Relaxed structures: I4/mmm SnF4(001) on F-43m GaAs(100)

2 cells of SnF4(001) on 2 of GaAs(100), with [1-10] along [001]; the film is strained by −1.7% and −1.7% in the plane and +0.5% along its normal. The learned potential PET-MAD placed the film on the substrate, for up to three pairs of terminations. DFT then relaxed up to 6 Å on each side of the interface, with the rest of the substrate held and the rest of the film rigid, and the same atoms of each slab alone.

The interface (16 As, 40 F, 16 Ga and 10 Sn atoms), relaxed in r2SCAN+rVV10:
82
Lattice="3.9949 3.9949 0 -3.9949 3.9949 0 0 0 56" pbc="T T F"
As 0.002 5.972 6.601
Ga -1.498 5.989 8.386
Ga 1.494 5.989 8.393
As -1.999 3.994 9.713
As 1.998 3.991 9.714
Ga 0 0.022 11.146
Ga -0.001 3.974 11.145
As 0 1.998 12.561
As 0 5.992 12.561
Ga -1.998 1.998 13.973
Ga 1.998 1.998 13.973
As -1.998 3.995 15.386
As 1.997 3.995 15.386
Ga 0 0 16.798
Ga 0 3.995 16.798
As 0 1.998 18.211
As 0 5.992 18.211
Ga -1.998 1.998 19.623
Ga 1.998 1.998 19.623
As -1.998 3.995 21.035
As 1.997 3.995 21.035
Ga 0 0 22.448
Ga 0 3.995 22.448
As -0.009 1.986 23.848
As -0.008 6.007 23.865
Ga -1.999 2.031 25.269
Ga 1.976 1.985 25.268
As 1.964 4.007 26.627
As -1.871 4.006 26.71
Ga 0.035 7.953 27.888
Ga 0.133 4.028 28.266
F -0.136 6.115 28.376
As -0.646 1.831 29.303
F 0.545 4.621 30.175
F -0.017 7.078 31.436
F -1.714 4.933 31.52
Sn 0.176 1.251 31.655
Sn 0.186 5.186 32.069
F 2.138 5.405 32.192
F 0.376 3.225 32.292
F 0.411 0.911 33.504
F 0.019 5.465 33.93
F 2.183 3.357 34.05
F -1.659 3.24 34.051
Sn -1.747 3.309 35.933
F 0.251 3.309 35.934
Sn 2.248 3.309 35.933
F -1.748 5.306 35.932
F 2.247 5.306 35.932
F 0.251 7.304 35.934
F 0.251 1.311 37.85
F -1.747 3.308 37.838
F 2.248 3.308 37.838
F 0.251 5.306 37.85
Sn 0.251 1.312 39.755
F 0.25 3.309 39.754
F -1.747 5.306 39.756
Sn 0.251 5.306 39.755
F 2.248 5.306 39.756
F 0.25 7.304 39.754
F 0.25 1.311 41.66
F -1.746 3.309 41.672
F 2.248 3.309 41.672
F 0.25 5.306 41.66
Sn -1.747 3.309 43.578
F 0.251 3.309 43.578
Sn 2.248 3.309 43.578
F -1.748 5.306 43.576
F 2.247 5.306 43.576
F 0.251 7.304 43.578
F -1.751 3.312 45.473
F 2.244 3.312 45.473
F 0.244 1.316 45.597
F 0.244 5.311 45.597
Sn 0.243 1.308 47.492
F 0.247 3.306 47.509
F -1.756 5.302 47.507
Sn 0.243 5.303 47.492
F 2.239 5.302 47.507
F 0.247 7.301 47.509
F 0.232 1.309 49.372
F 0.232 5.304 49.372

The strained slab of I4/mmm SnF4(001) alone (40 F and 10 Sn atoms), relaxed in r2SCAN+rVV10:
50
Lattice="3.9949 3.9949 0 -3.9949 3.9949 0 0 0 33.6" pbc="T T F"
F 0.239 1.322 7.177
F 0.234 5.323 7.177
Sn 0.237 1.324 9.049
F -0.116 3.322 9.018
F 2.234 4.967 9.018
Sn 0.236 5.319 9.049
F -1.761 5.672 9.023
F 0.589 7.317 9.024
F 0.235 1.328 10.939
F 0.241 5.319 10.939
F -1.757 3.328 11.151
F 2.238 3.324 11.151
Sn -1.756 3.327 13.04
F 0.242 3.327 13.041
Sn 2.239 3.327 13.04
F -1.757 5.325 13.039
F 2.238 5.325 13.039
F 0.242 7.322 13.041
F -1.757 3.327 14.945
F 2.238 3.327 14.945
F 0.242 1.329 14.957
F 0.242 5.324 14.957
Sn 0.242 1.33 16.862
F 0.24 3.327 16.861
F -1.756 5.325 16.863
Sn 0.242 5.325 16.862
F 2.239 5.325 16.863
F 0.24 7.322 16.861
F 0.241 1.329 18.767
F -1.756 3.327 18.779
F 2.239 3.327 18.779
F 0.241 5.324 18.767
Sn -1.756 3.327 20.684
F 0.242 3.327 20.685
Sn 2.239 3.327 20.684
F -1.757 5.325 20.683
F 2.238 5.325 20.683
F 0.242 7.322 20.685
F -1.76 3.33 22.58
F 2.235 3.33 22.58
F 0.234 1.335 22.704
F 0.235 5.33 22.704
Sn 0.233 1.326 24.599
F 0.238 3.324 24.616
F -1.765 5.321 24.614
Sn 0.233 5.321 24.599
F 2.23 5.321 24.614
F 0.238 7.319 24.616
F 0.223 1.327 26.479
F 0.223 5.322 26.479

The interface (16 As, 40 F, 16 Ga and 10 Sn atoms), relaxed in r2SCAN+rVV10:
82
Lattice="3.9949 3.9949 0 -3.9949 3.9949 0 0 0 56" pbc="T T F"
Ga -3.994 3.994 7.396
As -0.006 2.286 7.491
As -0.003 5.702 7.491
Ga 1.994 1.995 8.999
Ga 1.993 5.991 8.998
As -2 3.992 10.446
As 1.999 3.991 10.445
Ga 0 0 11.854
Ga 0 3.995 11.854
As 0 1.998 13.266
As 0 5.992 13.266
Ga -1.998 1.998 14.679
Ga 1.998 1.998 14.679
As -1.998 3.995 16.091
As 1.997 3.995 16.091
Ga 0 0 17.503
Ga 0 3.995 17.503
As 0 1.998 18.916
As 0 5.992 18.916
Ga -1.998 1.998 20.328
Ga 1.998 1.998 20.328
As -1.998 3.995 21.741
As 1.997 3.995 21.741
Ga 0 0.008 23.178
Ga 0 4.004 23.156
As 0.001 2.023 24.558
As 0.001 5.986 24.56
Ga -1.995 2.014 26.015
Ga 1.997 2.011 26.015
As 2.279 4.011 27.445
As -2.278 4.011 27.45
Ga 0.001 4.013 28.05
F 0.009 2.413 29.444
F 0.011 5.627 29.44
F 3.72 4.031 31
F -2.018 2.327 31.195
F -2.017 5.747 31.188
Sn -0.025 2.029 31.388
Sn -0.024 6.03 31.379
F 0.28 4.031 31.474
F 0.076 1.952 33.288
F -1.858 4.068 33.266
F 2.104 4.078 33.266
F 0.065 6.148 33.279
F -1.884 2.078 35.172
F -3.88 4.076 35.173
Sn -1.882 4.076 35.173
F 0.115 4.076 35.173
Sn 2.112 4.076 35.173
F -1.884 6.073 35.172
F 0.115 2.078 37.089
F -1.883 4.075 37.078
F 2.112 4.075 37.078
F 0.115 6.073 37.089
F -1.883 2.078 38.995
Sn 0.115 2.079 38.995
F -3.881 4.076 38.994
F 0.114 4.076 38.994
F -1.883 6.073 38.995
Sn 0.115 6.074 38.995
F 0.114 2.078 40.9
F -1.882 4.076 40.911
F 2.113 4.076 40.911
F 0.114 6.073 40.9
F -1.884 2.078 42.816
F -3.88 4.076 42.817
Sn -1.882 4.076 42.817
F 0.115 4.076 42.817
Sn 2.112 4.076 42.817
F -1.884 6.073 42.816
F -1.887 4.079 44.713
F 2.108 4.079 44.713
F 0.108 2.083 44.836
F 0.108 6.078 44.836
F -1.891 2.074 46.747
Sn 0.107 2.075 46.731
F -3.884 4.073 46.748
F 0.112 4.073 46.748
F -1.891 6.069 46.747
Sn 0.107 6.069 46.731
F 0.096 2.076 48.611
F 0.096 6.071 48.611
